Relaxed structures: amorphous SiO2/HfO2 with an oxide layer of 75% Ge and 25% W

Each slab has the added oxide between SiO2 below and HfO2 above. Learned potentials melted, quenched and relaxed it. DFT then relaxed only its middle, for up to 12 steps.

A slab (Ge6Hf24O114Si24W2), relaxed in r2SCAN:
170
Lattice="10.5 0 0 0 10.5 0 0 0 30" pbc="T T F"
O 2.996 5.014 5.243
O 5.366 3.873 5.644
O 5.246 6.572 5.583
Si 4.455 5.193 5.946
O 0.257 4.085 6.207
O 7.318 8.254 6.178
Si 1.819 4.564 6.31
O 7.016 1.911 6.382
O 10.146 8.079 6.532
Si 5.887 7.631 6.668
O 3.101 0.407 6.764
O 2.465 3.141 6.831
Si 5.922 2.995 6.904
O 4.772 8.794 6.921
O 1.563 6.036 6.974
Si 8.675 8.676 7.016
O 8.685 10.321 7.065
Si 8.118 1.306 7.416
Si 0.922 7.451 7.413
O 2.119 8.527 7.35
Si 3.167 1.871 7.512
O 9.255 2.443 7.527
Si 3.418 9.474 7.497
O 4.248 5.209 7.604
O 4.739 2.2 7.66
Si 10.026 3.853 7.661
O 6.521 4.073 7.995
O 6.17 6.789 8.042
O 9.201 5.213 8.061
O 8.483 7.932 8.441
Si 5.619 5.339 8.514
O 7.323 1.287 8.831
O 0.644 3.569 8.815
O 0.328 7.123 8.906
O 2.486 1.594 8.967
Si 9.276 6.598 8.96
O 3.622 9.763 9.1
Si 2.67 0.27 9.909
O 1.227 9.983 10.04
O 5.339 5.48 10.054
Si 8.068 1.574 10.256
O 8.987 2.948 10.297
Si 0.117 3.155 10.306
O 9.085 0.302 10.372
O 8.814 6.126 10.469
Si 0.107 0.275 10.891
O 0.691 1.765 10.85
O 3.348 0.575 11.343
O 3.25 4.549 11.336
O 0.715 4.154 11.414
O 7.04 1.647 11.494
Si 4.76 5.09 11.492
O 5.731 3.883 11.929
O 9.39 8.118 11.906
Si 8.918 6.567 12.032
Si 2.081 4.016 12.294
O 4.666 6.425 12.393
O 0.15 10.297 12.416
Si 6.254 2.539 12.603
Si 3.441 1.257 12.812
O 2.501 2.565 12.839
O 7.568 6.201 12.883
Si 10.43 8.795 12.944
O 10.087 6.014 12.983
O 4.997 1.663 13.146
O 1.421 8.224 13.193
O 1.814 4.898 13.635
O 7.339 3.061 13.752
O 4.122 8.41 13.899
O 2.819 0.284 13.954
O 9.268 1.36 14.024
Ge 4.557 6.708 14.141
Si 0.31 5.219 14.174
Ge 2.581 9.085 14.233
O 9.954 3.834 14.318
O 5.337 4.996 14.399
O 9.625 8.899 14.351
Si 8.749 2.8 14.533
Ge 6.936 5.703 14.452
Ge 9.016 10.399 14.919
O 6.127 7.183 15.157
O 7.319 10.268 15.3
O 0.467 6.092 15.518
O 8.011 5.164 15.699
O 3.643 6.58 15.739
O 1.959 8.73 15.839
O 8.452 2.683 16.183
O 9.794 0.113 16.454
Hf 1.827 6.978 16.677
O 0.889 2.442 17.045
O 2.294 4.803 17.002
Hf 5.167 7.056 17.112
Hf 6.979 9.834 17.142
Ge 7.801 4.119 17.175
O 7.8 7.902 17.267
O 5.253 8.929 17.273
O 5.779 0.995 17.666
O 6.132 4.595 17.683
Hf 9.736 1.476 17.806
O 3.557 2.339 17.995
W 2.09 3.402 17.996
O 8.867 5.216 18.181
Ge 8.942 6.978 18.159
O 3.301 7.1 18.217
O 0.227 7.289 18.309
O 8.279 0.085 18.579
O 8.303 2.924 18.592
O 5.701 6.822 19.125
O 0.414 0.694 19.201
W 4.9 1.239 19.212
O 0.651 3.709 19.281
O 3.136 4.301 19.536
Hf 5.32 4.667 19.575
O 3.448 0.3 19.721
O 8.644 7.283 19.875
O 6.262 0.62 20.198
O 5.082 2.783 20.205
Hf 3.48 7.404 20.238
Hf 8.808 3.963 20.302
Hf 0.253 7.442 20.441
O 1.909 8.698 20.376
O 7.093 4.942 20.523
Hf 8.295 0.155 20.581
Hf 1.549 0.264 20.682
O 1.867 6.215 20.751
Hf 6.657 7.348 20.877
O 9.207 2.093 21.03
Hf 1.71 4.135 20.95
O 10.086 5.377 21.087
O 4.662 5.83 21.131
O 4.831 8.602 21.053
O 10.056 9.355 21.087
O 1.793 2.153 21.203
O 7.34 9.089 21.151
O 3.202 0.363 22.726
O 8.453 0.363 22.715
O 3.203 3.841 22.724
O 8.454 3.84 22.716
O 3.215 7.351 22.721
O 8.466 7.351 22.711
O 0.483 0.353 22.922
O 5.731 0.353 22.921
O 0.483 3.846 22.922
O 5.732 3.846 22.92
O 0.493 7.35 22.912
O 5.742 7.351 22.909
Hf 4.615 2.1 23.212
Hf 9.866 2.099 23.205
Hf 4.627 5.599 23.203
Hf 9.879 5.598 23.198
Hf 4.626 9.101 23.205
Hf 9.879 9.1 23.197
Hf 1.956 0.351 24.312
Hf 7.21 0.352 24.304
Hf 1.958 3.846 24.311
Hf 7.21 3.846 24.304
Hf 1.964 7.348 24.305
Hf 7.216 7.349 24.297
O 0.809 2.099 24.735
O 3.252 2.102 24.693
O 6.061 2.101 24.733
O 8.503 2.101 24.684
O 0.82 5.602 24.729
O 3.261 5.599 24.675
O 6.071 5.604 24.725
O 8.511 5.598 24.667
O 0.819 9.096 24.728
O 3.26 9.102 24.677
O 6.072 9.097 24.727
O 8.511 9.103 24.666

A slab (Ge6Hf24O114Si24W2), relaxed in r2SCAN:
170
Lattice="10.5 0 0 0 10.5 0 0 0 30" pbc="T T F"
O 10.183 8.895 5.399
O 0.717 1.18 5.623
O 10.373 3.712 5.748
O 9.416 6.224 5.671
O 7.665 4.291 6.02
O 4.187 0.811 6.117
Si 0.645 10.102 6.095
O 5.076 3.48 6.162
Si 9.2 7.764 6.165
O 7.568 8.087 6.219
O 2.51 2.918 6.299
Si 9.216 4.729 6.324
O 2.205 9.547 6.25
Si 0.905 2.618 6.425
O 4.89 8.663 6.572
Si 3.995 2.358 6.691
O 5.842 6.102 6.73
Si 6.223 4.49 6.768
Si 3.746 9.859 6.791
Si 6.169 7.696 7.028
O 10.27 10.38 7.428
O 9.73 7.758 7.7
O 0.59 2.769 8.045
O 9.373 4.705 7.954
O 4.166 2.169 8.312
O 6.368 3.982 8.296
Si 9.988 9.17 8.442
O 3.679 10.112 8.411
O 6.127 0.39 8.593
O 6.428 7.874 8.652
Si 10.389 3.931 8.967
Si 4.596 0.791 9.074
O 0.977 9.071 9.062
O 8.571 9.499 9.119
O 0.852 4.992 9.648
Si 7.277 10.263 9.7
Si 6.268 4.579 9.839
O 9.521 3.1 10.015
O 4.645 4.634 10.133
O 6.828 6.079 10.218
Si 6.226 7.618 10.216
O 7.853 1.032 10.515
O 1.983 7.14 10.573
Si 1.251 8.579 10.604
O 4.485 0.934 10.673
O 6.73 9.102 10.731
O 6.872 3.543 10.925
Si 9.141 1.88 10.986
Si 1.351 5.7 10.997
O 4.795 7.547 10.998
O 10.396 0.852 11.11
O 2.01 9.774 11.404
O 10.405 8.383 11.531
Si 4.046 4.605 11.617
O 2.464 4.732 11.619
O 2.264 1.731 11.915
Si 1.176 0.536 12.006
Si 3.855 1.566 11.995
O 0.206 5.901 12.117
O 4.369 3.127 12.291
O 8.936 2.576 12.426
Ge 7.552 3.625 12.589
Si 4.614 7.213 12.583
O 4.726 5.585 12.669
Si 10.35 7.349 12.814
O 7.361 5.31 12.871
O 3.19 7.547 13.239
O 4.413 1.022 13.421
O 8.882 7.329 13.442
O 5.767 7.93 13.435
O 0.784 0.385 13.593
O 6.685 2.62 13.751
O 0.912 7.683 13.983
Ge 5.025 2.571 14.105
Ge 8.151 5.99 14.325
O 8.842 4.331 14.575
W 2.506 7.397 15.067
Si 5.872 7.857 15.066
O 2.848 9.524 15.061
W 1.731 0.343 15.214
O 4.443 3.573 15.315
O 1.096 3.645 15.427
O 2.578 5.697 15.356
O 6.862 6.579 15.367
O 2.735 1.73 15.475
O 4.349 7.572 15.619
O 6.462 9.266 15.564
Ge 10.131 4.455 15.754
O 9.742 6.215 15.808
O 8.902 8.721 16.186
O 8.024 0.859 16.34
O 1.31 7.795 16.501
Si 7.683 9.766 16.534
Hf 2.788 3.665 16.593
O 0.873 0.057 16.722
O 6.905 3.833 17.012
Ge 10.036 7.599 16.983
O 9.689 3.705 17.277
Hf 8.116 2.361 17.645
O 4.215 4.82 17.796
Ge 5.989 5.011 17.892
O 1.669 4.811 17.994
O 7.07 9.7 18.03
O 2.779 2.297 18.08
O 6.35 6.7 18.155
O 9.727 6.439 18.419
O 10.043 8.75 18.427
O 9.795 1.024 18.608
Hf 0.827 10.16 18.832
O 6.617 1.774 18.944
O 2.962 7.217 18.971
Hf 10.469 4.646 19.087
O 2.846 10.216 19.242
Hf 3.015 5.335 19.52
O 8.835 3.429 19.564
O 6.347 4.616 19.615
Hf 6.641 10.187 19.832
Hf 2.835 1.822 19.971
O 1.042 3.171 20.038
Hf 6.447 6.945 20.149
O 4.004 3.504 20.247
Hf 9.734 7.617 20.203
O 5.22 8.754 20.19
Hf 3.143 8.5 20.345
O 7.899 8.578 20.265
Hf 9.841 1.947 20.35
Hf 5.904 2.871 20.444
O 1.02 8.698 20.408
O 1.005 5.842 20.524
O 1.06 0.783 20.682
O 4.785 1.02 20.691
O 8.115 0.822 20.82
O 8.28 6.136 20.757
O 4.555 6.19 20.753
O 2.88 2.107 22.368
O 6.379 2.104 22.369
O 9.886 2.109 22.37
O 2.878 7.356 22.367
O 6.383 7.353 22.364
O 9.89 7.358 22.367
O 2.876 4.829 22.565
O 6.379 4.826 22.561
O 9.88 4.829 22.561
O 2.881 10.079 22.568
O 6.38 10.076 22.562
O 9.882 10.079 22.567
Hf 4.627 5.941 22.847
Hf 8.128 5.941 22.849
Hf 1.131 0.694 22.854
Hf 4.629 0.692 22.853
Hf 8.129 0.691 22.854
Hf 1.129 5.946 22.851
Hf 2.876 3.356 23.953
Hf 6.376 3.355 23.953
Hf 9.879 3.358 23.954
Hf 2.88 8.605 23.953
Hf 6.38 8.603 23.951
Hf 9.883 8.607 23.955
O 1.129 2.064 24.326
O 4.628 2.059 24.326
O 8.125 2.06 24.325
O 1.13 7.312 24.327
O 4.631 7.308 24.32
O 8.13 7.31 24.32
O 1.125 4.506 24.38
O 4.628 4.501 24.375
O 8.128 4.502 24.376
O 4.632 9.749 24.378
O 1.132 9.755 24.384
O 8.128 9.751 24.379

A slab (Ge6Hf24O114Si24W2), relaxed in r2SCAN:
170
Lattice="10.5 0 0 0 10.5 0 0 0 30" pbc="T T F"
O 1.71 0.561 5.425
O 2.025 3.406 5.552
O 2.77 6.049 5.815
O 9.518 6.581 5.805
O 8.828 3.955 5.863
O 4.935 7.755 5.928
O 2.35 8.626 5.933
O 10.242 9.147 5.899
Si 1.447 2 6.146
O 10.325 1.927 6.268
Si 1.227 9.735 6.268
O 7.623 1.511 6.373
Si 3.375 7.465 6.383
Si 2.111 4.739 6.529
O 7.717 8.217 6.479
Si 8.882 2.516 6.64
Si 9.522 5.212 6.647
Si 9.323 7.994 6.587
Si 6.15 8.318 6.899
O 0.576 4.932 7.027
O 5.924 9.937 6.992
Si 6.875 0.625 7.54
O 2.175 1.933 7.603
O 3.033 4.495 7.824
O 1.116 10.161 7.858
O 8.635 5.38 8.015
O 3.365 7.484 8.008
O 9.944 7.774 8.093
O 8.842 2.826 8.238
O 5.944 7.46 8.279
O 8.086 10.448 8.385
O 5.98 1.523 8.532
Si 1.67 0.915 8.755
Si 8.258 4.146 8.99
Si 4.543 7.228 9.098
O 6.67 3.954 9.213
O 0.196 1.3 9.435
Si 3.336 4.479 9.386
Si 9.28 0.37 9.523
O 2.968 0.333 9.635
Si 5.71 2.735 9.559
O 4.182 3.14 9.604
Si 10.055 7.941 9.74
O 4.271 5.773 9.756
O 9.944 9.508 10.035
O 4.177 8.383 10.181
O 1.987 4.244 10.253
O 5.77 10.275 10.309
O 8.883 4.243 10.446
O 0.974 7.404 10.39
Si 4.153 9.982 10.464
O 8.279 0.913 10.669
O 8.893 7.331 10.752
O 6.07 2.25 11.042
Si 6.726 0.781 11.147
Si 1.646 4.314 11.846
Si 1.409 7.189 11.977
O 3.983 10.367 12.019
Si 9.01 4.211 12.056
O 2.179 5.791 12.235
O 0.101 4.221 12.257
Si 8.977 7.096 12.384
O 2.318 3.081 12.64
O 8.38 5.603 12.634
O 2.366 8.298 12.605
O 6.765 0.495 12.726
O 8.403 2.855 12.675
O 0.03 7.163 12.816
Ge 2.949 9.771 13.261
O 1.651 0.4 13.382
O 8.307 8.206 13.376
Ge 7.689 1.641 13.67
Ge 1.756 2.059 13.944
O 8.667 0.243 14.358
Si 7.962 9.209 14.599
O 0.174 2.082 14.695
O 6.365 9.131 14.709
O 3.767 9.642 14.783
O 6.76 2.313 14.928
O 8.902 4.198 15.022
O 4.458 5.781 14.978
O 2.946 2.321 15.175
Si 5.097 9.402 15.679
O 0.752 9.497 15.858
Hf 10.168 0.665 15.98
O 2.316 7.289 16.075
O 8.573 9.045 16.115
W 3.937 6.345 16.481
O 5.468 0.174 16.6
W 8.943 4.773 16.618
O 8.755 6.54 16.587
O 4.815 8.057 16.573
Hf 6.326 1.93 16.808
O 2.639 4.877 16.919
O 8.503 1.365 16.986
Hf 2.849 2.829 17.04
Ge 1.472 8.464 17.013
O 1.142 1.474 17.18
O 4.769 2.989 17.205
O 0.082 4.468 17.32
O 7.505 4.149 17.575
O 5.138 5.614 17.672
Hf 8.823 8.144 17.91
O 0.359 7.455 18.092
O 2.4 9.365 18.244
O 10.054 9.972 18.319
Hf 1.454 5.474 18.611
O 3.167 1.45 18.709
O 3.043 6.818 18.673
O 7.281 6.968 18.788
Hf 8.531 0.748 18.89
O 6.793 1.836 18.863
Hf 1.329 0.599 19.017
O 7.548 9.493 18.975
Hf 6.317 5.201 19.138
O 10.203 1.95 19.28
O 2.477 3.942 19.348
O 10.456 4.968 19.882
Hf 3.094 8.274 19.928
O 4.873 9.024 20.111
O 5.288 3.754 20.191
Hf 3.51 2.559 20.308
O 7.844 3.968 20.304
O 9.067 7.804 20.269
Hf 6.612 8.199 20.291
Ge 6.632 2.518 20.535
Hf 9.75 3.353 20.538
O 1.299 9.395 20.507
O 5.578 6.473 20.693
Ge 0.208 8.043 20.655
O 1.529 6.839 20.773
O 5.223 1.403 20.935
O 1.775 1.508 20.864
O 8.297 1.486 20.885
O 3.367 2.652 22.477
O 6.867 2.659 22.483
O 10.361 2.656 22.471
O 3.376 7.901 22.473
O 6.882 7.907 22.476
O 10.366 7.902 22.468
O 3.374 0.125 22.664
O 6.872 0.129 22.672
O 10.369 0.128 22.661
O 3.372 5.373 22.673
O 6.871 5.38 22.679
O 10.371 5.374 22.669
Hf 1.62 1.24 22.95
Hf 5.122 1.244 22.963
Hf 8.62 1.248 22.956
Hf 1.621 6.487 22.954
Hf 5.122 6.492 22.962
Hf 8.624 6.495 22.958
Hf 3.368 3.902 24.065
Hf 6.869 3.909 24.069
Hf 10.367 3.903 24.061
Hf 3.373 9.154 24.055
Hf 6.877 9.157 24.061
Hf 10.372 9.156 24.051
O 1.612 2.607 24.426
O 5.115 2.61 24.439
O 8.62 2.614 24.434
O 1.621 7.859 24.421
O 5.127 7.86 24.431
O 8.632 7.863 24.433
O 1.619 5.05 24.488
O 5.116 5.053 24.493
O 8.621 5.057 24.49
O 1.623 10.301 24.476
O 5.122 10.301 24.485
O 8.625 10.307 24.483

A slab (Ge6Hf24O114Si24W2), relaxed in r2SCAN:
170
Lattice="10.5 0 0 0 10.5 0 0 0 30" pbc="T T F"
O 8.546 9.016 5.368
O 9.991 1.163 5.565
O 8.214 6.169 5.598
O 1.482 3.083 5.993
O 9.409 3.753 6.011
Si 7.879 7.685 6.131
Si 9.007 10.452 6.12
O 6.736 4.058 6.194
O 7.59 0.715 6.336
O 2.165 5.665 6.277
O 6.249 7.796 6.287
Si 10.462 2.546 6.354
Si 8.198 4.75 6.441
O 4.088 3.887 6.614
O 3.49 7.952 6.58
Si 2.477 4.132 6.761
O 5.176 10.099 6.803
Si 4.969 8.501 7.025
Si 5.566 3.624 7.242
Si 2.273 7.023 7.175
O 0.841 7.789 7.224
Si 6.334 0.602 7.355
O 9.816 9.944 7.444
O 5.664 2.043 7.555
O 8.616 7.689 7.569
O 10.492 2.224 7.937
Si 10.016 8.405 7.945
O 8.33 4.993 8.057
O 2.137 4.033 8.346
O 5.89 4.426 8.641
O 4.992 8.235 8.614
O 6.987 0.029 8.72
O 2.608 6.528 8.7
O 2.366 1.367 9.343
Si 7.31 4.896 9.321
Si 0.778 1.86 9.364
Si 2.119 5.209 9.478
O 10.175 8.361 9.549
Si 5.843 9.458 9.463
O 4.579 10.355 9.912
O 7.927 3.58 10.008
O 10.418 0.76 10.191
O 0.67 5.461 10.242
O 7.008 6.134 10.251
Si 3.436 0.843 10.486
O 0.741 3.021 10.493
O 3.19 4.78 10.606
O 6.735 8.751 10.589
O 4.346 2.017 11.178
Si 10.046 8.339 11.161
Si 7.202 7.36 11.279
Si 0.344 4.301 11.381
Si 8.07 3.164 11.539
O 2.496 0.06 11.557
O 8.805 7.344 11.577
Si 9.791 0.748 11.704
O 8.404 1.604 11.708
O 1.075 8.056 11.729
O 9.5 9.68 11.885
O 9.362 4.077 12.019
O 6.576 3.436 12.14
Si 3.032 4.866 12.216
Si 5.116 2.758 12.399
O 6.165 7.146 12.507
Ge 2.289 9.102 12.486
O 1.466 4.53 12.557
O 3.533 6.313 12.65
O 3.968 8.72 12.841
O 4.054 3.851 12.945
O 0.086 1.239 13.034
Si 4.696 7.289 13.215
O 5.419 1.791 13.664
O 9.366 5.939 13.889
O 1.505 9.489 14.025
O 2.73 1.318 14.409
O 4.938 7.029 14.773
Hf 0.846 0.998 14.857
Ge 4.325 1.481 14.956
O 2.253 7.063 15.281
W 9.373 6.31 15.533
Ge 1.601 8.643 15.662
O 5.111 0.233 15.812
O 10.388 7.722 15.801
O 7.691 6.915 15.953
O 9.594 1.761 16.123
O 1.32 2.72 16.116
O 4.13 2.832 16.229
O 0.841 10.11 16.293
Hf 3.888 6.813 16.437
O 9.876 4.818 16.487
O 6.86 2.638 16.565
O 7.8 9.521 16.613
O 3.176 8.8 16.686
O 5.513 5.178 16.911
O 2.614 5.18 16.985
Ge 10.264 3.161 17.114
Si 7.3 8.05 17.104
Hf 8.023 0.897 17.217
Ge 2.584 3.434 17.161
O 5.684 8.039 17.306
W 5.611 3.534 17.481
Hf 4.662 9.888 17.522
O 6.236 0.654 18.221
O 3.392 0.666 18.288
O 8.973 2.967 18.333
O 1.119 3.686 18.324
O 8.053 7.547 18.449
O 3.841 3.416 18.528
O 0.852 7.613 18.51
O 3.404 6.885 18.595
Hf 1.556 5.741 18.888
O 8.619 0.258 19.008
O 6.257 3.596 19.147
O 1.095 0.139 19.584
Ge 1.047 8.876 19.657
O 10.105 5.529 19.75
O 4.885 9.407 19.804
Hf 6.611 0.207 20.13
Hf 3.283 0.417 20.201
Hf 8.979 3.787 20.242
Hf 8.761 7.201 20.255
Hf 4.121 7.12 20.375
Hf 4.438 3.463 20.516
Hf 9.785 0.611 20.57
O 5.1 1.541 20.553
O 5.002 5.437 20.606
O 10.114 8.797 20.644
O 10.357 2.431 20.683
O 2.385 5.753 20.687
O 2.5 8.835 20.722
O 7.793 1.855 20.845
O 2.688 2.217 20.836
O 7.822 5.5 20.843
O 7.495 8.969 20.859
O 3.667 0.254 22.452
O 8.919 0.256 22.461
O 3.666 3.758 22.454
O 8.916 3.759 22.461
O 3.668 7.256 22.452
O 8.919 7.255 22.459
O 1.138 3.761 22.649
O 1.139 0.261 22.651
O 6.391 0.263 22.651
O 6.391 3.762 22.652
O 1.14 7.26 22.651
O 6.392 7.262 22.653
Hf 2.254 2.012 22.936
Hf 7.506 2.012 22.943
Hf 2.255 5.511 22.937
Hf 7.506 5.512 22.945
Hf 2.256 9.011 22.937
Hf 7.507 9.012 22.944
Hf 4.918 0.26 24.037
Hf 10.171 0.26 24.044
Hf 4.919 3.76 24.038
Hf 10.171 3.76 24.043
Hf 4.919 7.261 24.038
Hf 10.171 7.26 24.043
O 3.624 2.009 24.407
O 8.875 2.012 24.416
O 3.626 5.512 24.408
O 8.876 5.512 24.419
O 3.626 9.008 24.41
O 8.877 9.008 24.418
O 0.817 2.012 24.465
O 6.065 2.011 24.465
O 0.819 5.51 24.463
O 6.066 5.51 24.466
O 0.818 9.012 24.463
O 6.065 9.013 24.465

A slab (Ge6Hf24O114Si24W2), relaxed in r2SCAN:
170
Lattice="10.5 0 0 0 10.5 0 0 0 30" pbc="T T F"
O 1.194 2.421 5.434
O 9.444 0.815 5.793
O 1.853 4.984 5.816
O 3.773 2.955 5.859
O 1.628 7.661 5.911
O 3.962 6.274 6.138
O 5.391 8.342 6.067
O 7.312 9.922 6.092
O 5.031 0.62 6.207
Si 2.246 3.444 6.151
O 1.341 10.381 6.212
Si 0.433 1.247 6.255
O 9.752 8.802 6.382
Si 2.404 6.354 6.506
O 6.418 5.698 6.638
Si 0.856 8.887 6.65
Si 8.786 10.09 6.645
Si 5.823 9.786 6.681
Si 4.861 2.137 6.766
O 6.269 3.005 6.778
Si 5.295 6.881 6.781
Si 6.443 4.4 7.63
O 0.125 1.775 7.759
O 2.088 3.343 7.75
O 2.34 6.485 8.135
O 1.108 8.76 8.247
O 4.353 1.982 8.317
O 5.719 9.681 8.31
O 8.699 10.322 8.26
O 5.27 7.155 8.383
O 5.158 4.375 8.626
Si 0.986 2.712 8.739
O 7.704 4.504 8.662
Si 1.553 7.498 9.149
Si 5.941 8.342 9.239
Si 4.923 2.977 9.437
O 0.121 3.906 9.386
O 8.89 2.069 9.572
Si 8.87 0.461 9.758
O 6.398 2.425 9.756
Si 7.792 3.246 9.765
O 0.411 6.548 9.803
O 7.405 8.038 9.915
O 1.731 2.032 9.98
O 2.576 7.848 10.319
O 10.206 10.289 10.431
Si 0.5 5.074 10.482
O 5.135 8.83 10.532
O 4.045 3.043 10.772
O 7.784 0.286 10.993
O 1.941 4.519 11.019
Si 2.469 2.969 11.09
O 7.825 3.856 11.23
O 3.067 10.273 11.181
Si 7.646 7.963 11.546
Si 2.536 8.775 11.628
Si 4.553 9.764 11.705
O 10.052 5.263 11.788
O 9.153 8.419 11.932
Si 10.294 9.571 11.902
O 7.138 6.502 12.002
O 5.436 0.507 12.233
O 1.083 8.647 12.248
Si 7.008 0.096 12.417
O 2.139 2.287 12.506
Ge 8.911 4.177 12.524
O 6.817 8.98 12.52
O 3.811 8.587 12.659
O 9.735 2.728 12.929
O 10.461 0.23 13.024
Ge 0.66 1.818 13.307
Si 6.706 5.901 13.456
O 5.13 5.463 13.558
O 7.685 0.715 13.739
O 7.809 4.736 13.75
O 2.199 6.288 14.06
O 6.937 7.034 14.545
Ge 3.861 5.867 14.705
O 1.25 2.17 14.896
O 5.613 2.739 15.137
W 1.46 7.437 15.336
O 5.639 9.315 15.276
Ge 8.1 0.377 15.424
O 10.191 7.452 15.409
O 2.045 9.12 15.358
O 3.406 4.313 15.459
Si 6.728 8.204 15.597
O 8.164 9.082 15.586
O 3.99 7.297 15.675
O 3.649 0.888 15.81
O 9.585 3.635 15.807
O 9.744 0.743 15.886
W 4.143 2.65 15.96
Ge 0.1 2.237 16.236
Hf 3.958 9.438 16.325
O 7.113 1.093 16.625
O 1.755 6.788 16.934
O 6.902 7.5 17.056
Ge 8.756 4.264 17.226
Hf 8.935 7.826 17.301
O 7.138 4.826 17.417
O 1.255 2.272 17.539
O 4.505 2.775 17.689
O 9.703 5.735 17.68
O 5.306 9.833 17.981
O 0.057 8.805 18.111
O 3.037 9.046 18.101
O 9.211 2.845 18.226
O 8.259 9.547 18.276
Hf 6.882 0.483 18.511
O 4.607 6.036 18.499
Hf 1.664 7.759 18.79
Hf 6.562 5.961 19.03
O 6.682 2.428 19.188
O 8.38 7.163 19.23
O 1.517 5.832 19.299
Hf 1.52 2.268 19.485
O 3.112 1.113 19.595
Hf 4.673 2.462 19.777
Hf 9.908 5.801 19.807
Hf 4.389 9.229 19.766
Hf 9.587 9.636 19.827
O 2.941 3.669 19.881
O 8.091 4.729 19.986
Hf 3.512 5.632 20.022
O 8.292 0.687 20.11
Hf 8.509 2.747 20.087
O 0.412 0.652 20.242
O 5.509 0.502 20.304
O 0.114 3.853 20.317
O 5.419 4.422 20.336
O 3.029 7.721 20.279
O 5.727 7.766 20.252
O 0.189 7.771 20.363
O 4.33 2.425 21.967
O 9.58 2.426 21.965
O 4.329 5.928 21.966
O 9.579 5.928 21.964
O 4.328 9.425 21.964
O 9.579 9.428 21.964
O 1.608 2.419 22.162
O 6.857 2.42 22.162
O 1.607 5.918 22.161
O 6.858 5.918 22.163
O 1.607 9.419 22.161
O 6.857 9.419 22.161
Hf 5.744 0.668 22.449
Hf 0.495 4.169 22.449
Hf 0.495 7.669 22.448
Hf 5.744 7.669 22.45
Hf 0.494 0.669 22.45
Hf 5.745 4.17 22.451
Hf 8.331 5.919 23.549
Hf 3.08 9.417 23.549
Hf 3.08 2.418 23.551
Hf 8.331 2.419 23.551
Hf 3.079 5.918 23.55
Hf 8.33 9.419 23.55
O 4.376 0.67 23.922
O 9.626 0.674 23.923
O 4.375 4.173 23.922
O 9.626 4.174 23.92
O 4.375 7.673 23.923
O 9.626 7.674 23.92
O 1.935 0.668 23.976
O 7.185 0.669 23.974
O 1.934 4.168 23.976
O 7.185 4.169 23.978
O 1.935 7.667 23.974
O 7.186 7.669 23.975
